Relaxed crystal structures

YCu3O6 (P6/mmm), relaxed in r2SCAN:
{"group": "P6/mmm", "cell": {"a": 7.823, "c": 5.191}, "sites": [["Y", "2c", "1/3", "2/3", 0], ["Cu", "6k", 0.3225, 0, 0.5], ["O", "12o", 0.2018, 0.4036, 0.2701]]}

YCu3O6 (I41/a), relaxed in r2SCAN:
{"group": "I4_1/a", "origin": 2, "cell": {"a": 5.664, "c": 28.086}, "sites": [["Y", "8e", 0, 0.25, 0.4544], ["Cu", "8c", 0, 0, 0], ["Cu", "16f", -0.0142, -0.0016, 0.3334], ["O", "16f", 0.2862, 0.595, 0.0243], ["O", "16f", 0.2788, 0.6332, 0.358], ["O", "16f", 0.2624, 0.6001, 0.6927]]}

YCu3O6 (P-3m1), relaxed in r2SCAN:
{"group": "P-3m1", "cell": {"a": 6.113, "c": 3.63}, "sites": [["Y", "1b", 0, 0, 0.5], ["Cu", "3e", 0.5, 0, 0], ["O", "6i", 0.1903, -0.1903, 0.2084]]}

YCu3O6 (C2/c), relaxed in r2SCAN:
{"group": "C2/c", "cell": {"a": 8.057, "b": 9.295, "c": 12.663, "beta": 107.66}, "sites": [["Y", "8f", 0.1657, 0.6222, 0.0923], ["Cu", "4a", 0, 0, 0], ["Cu", "8f", 0.6779, -0.007, 0.3344], ["Cu", "4c", 0.25, 0.25, 0], ["Cu", "8f", 0.9341, 0.2424, 0.3383], ["O", "8f", 0.9618, 0.0678, 0.1246], ["O", "8f", 0.6495, 0.0712, 0.4634], ["O", "8f", 0.3415, 0.0775, 0.8023], ["O", "8f", 0.1525, 0.3195, 0.3974], ["O", "8f", 0.7832, 0.3338, 0.7209], ["O", "8f", 0.4719, 0.3156, 0.0411]]}

YCu3O6 (P63mc), relaxed in r2SCAN:
{"group": "P6_3mc", "cell": {"a": 6.452, "c": 6.307}, "sites": [["Y", "2b", "1/3", "2/3", 0.93], ["Cu", "6c", 0.8365, -0.8365, 0.0322], ["O", "6c", 0.1322, -0.1322, 0.9258], ["O", "6c", 0.5277, -0.5277, 0.1284]]}

Cu3ScO6 (P63mc), relaxed in r2SCAN:
{"group": "P6_3mc", "cell": {"a": 6.256, "c": 6.347}, "sites": [["Sc", "2b", "1/3", "2/3", 0.93], ["Cu", "6c", 0.8356, -0.8356, 0.0481], ["O", "6c", 0.1381, -0.1381, 0.9351], ["O", "6c", 0.5254, -0.5254, 0.1555]]}

YCu3O6 (P-1), relaxed in r2SCAN:
{"group": "P-1", "cell": {"a": 5.674, "b": 6.153, "c": 14.659, "alpha": 97.14, "beta": 90.21, "gamma": 62.9}, "sites": [["Y", "2i", 0.3319, 0.8334, 0.5486], ["Y", "2i", -0.0165, 0.5053, 0.8721], ["Cu", "1a", 0, 0, 0], ["Cu", "2i", 0.669, 0.6776, 0.3377], ["Cu", "1d", 0.5, 0, 0], ["Cu", "2i", 0.1841, 0.658, 0.3315], ["Cu", "1e", 0.5, 0.5, 0], ["Cu", "2i", 0.1582, 0.1695, 0.3343], ["Cu", "2i", 0.3671, 0.8305, 0.1662], ["Cu", "1g", 0, 0.5, 0.5], ["O", "2i", 0.1146, 0.0753, 0.1102], ["O", "2i", 0.7245, 0.7688, 0.4579], ["O", "2i", 0.3718, 0.4102, 0.78], ["O", "2i", 0.1844, 0.3874, 0.2678], ["O", "2i", 0.8718, 0.0501, 0.5965], ["O", "2i", 0.5395, 0.7128, 0.9328], ["O", "2i", 0.5196, 1.004, 0.3276], ["O", "2i", 0.1948, 0.643, 0.6419], ["O", "2i", 0.8658, 0.3324, 0.9914], ["O", "2i", 0.7298, 0.4708, 0.5584], ["O", "2i", 0.3705, 0.1639, 0.9007], ["O", "2i", 0.1043, 0.7933, 0.2253]]}

YCu3O6 (C2/m), relaxed in r2SCAN:
{"group": "C2/m", "cell": {"a": 11.561, "b": 6.6, "c": 3.635, "beta": 124.27}, "sites": [["Y", "2a", 0, 0, 0], ["Cu", "2b", 0, 0.5, 0], ["Cu", "4e", 0.25, 0.25, 0], ["O", "4i", 0.8405, 0, 0.2165], ["O", "8j", 0.122, 0.2977, 0.1311]]}

YCu3O6 (C2/c), relaxed in r2SCAN:
{"group": "C2/c", "cell": {"a": 11.361, "b": 6.616, "c": 6.329, "beta": 106.62}, "sites": [["Y", "4e", 0, 0.8571, 0.25], ["Cu", "4e", 0, 0.3714, 0.25], ["Cu", "8f", 0.2465, 0.1218, 0.2306], ["O", "8f", 0.9225, 0.166, 0.3596], ["O", "8f", 0.21, 0.8787, 0.3259], ["O", "8f", 0.9107, 0.5739, 0.3362]]}

YCu3O6 (Ia-3), relaxed in r2SCAN:
{"group": "Ia-3", "cell": {"a": 9.704}, "sites": [["Y", "8b", 0.25, 0.25, 0.25], ["Cu", "24d", 0.9523, 0, 0.25], ["O", "48e", 0.3787, 0.1721, 0.4217]]}

Cu3ScO6 (C2/c), relaxed in r2SCAN:
{"group": "C2/c", "cell": {"a": 7.805, "b": 9.175, "c": 12.228, "beta": 107.8}, "sites": [["Sc", "8f", 0.1658, 0.6217, 0.0897], ["Cu", "4a", 0, 0, 0], ["Cu", "8f", 0.6782, -0.0066, 0.3314], ["Cu", "4c", 0.25, 0.25, 0], ["Cu", "8f", 0.9369, 0.2431, 0.3391], ["O", "8f", 0.9495, 0.0677, 0.1257], ["O", "8f", 0.6434, 0.0697, 0.4638], ["O", "8f", 0.3386, 0.0747, 0.8097], ["O", "8f", 0.1619, 0.3185, 0.4014], ["O", "8f", 0.7865, 0.3336, 0.7304], ["O", "8f", 0.4799, 0.3122, 0.0447]]}

YCu3O6 (P21/c), relaxed in r2SCAN:
{"group": "P2_1/c", "cell": {"a": 3.458, "b": 10.487, "c": 11.915, "beta": 93.3}, "sites": [["Y", "4e", 0.4545, 0.246, 0.1164], ["Cu", "2a", 0, 0, 0], ["Cu", "2c", 0, 0, 0.5], ["Cu", "4e", 0.0316, 0.7315, 0.1304], ["Cu", "4e", 0.2019, 0.5193, 0.7372], ["O", "4e", 0.001, 0.1432, 0.2394], ["O", "4e", 0.0365, 0.5917, 0.869], ["O", "4e", 0.0738, 0.6756, 0.5003], ["O", "4e", 0.3086, 0.1278, 0.4505], ["O", "4e", 0.392, 0.028, 0.1055], ["O", "4e", 0.4033, 0.6747, 0.7083]]}

Cu3ScO6 (P21/c), relaxed in r2SCAN:
{"group": "P2_1/c", "cell": {"a": 3.291, "b": 10.282, "c": 11.727, "beta": 94.36}, "sites": [["Sc", "4e", 0.4449, 0.2445, 0.1174], ["Cu", "2a", 0, 0, 0], ["Cu", "2c", 0, 0, 0.5], ["Cu", "4e", 0.0392, 0.732, 0.1298], ["Cu", "4e", 0.2181, 0.5191, 0.7389], ["O", "4e", 0.0015, 0.1456, 0.2371], ["O", "4e", 0.0471, 0.5975, 0.8699], ["O", "4e", 0.0873, 0.6787, 0.4955], ["O", "4e", 0.329, 0.1303, 0.4543], ["O", "4e", 0.4158, 0.0325, 0.1071], ["O", "4e", 0.4378, 0.6763, 0.7126]]}
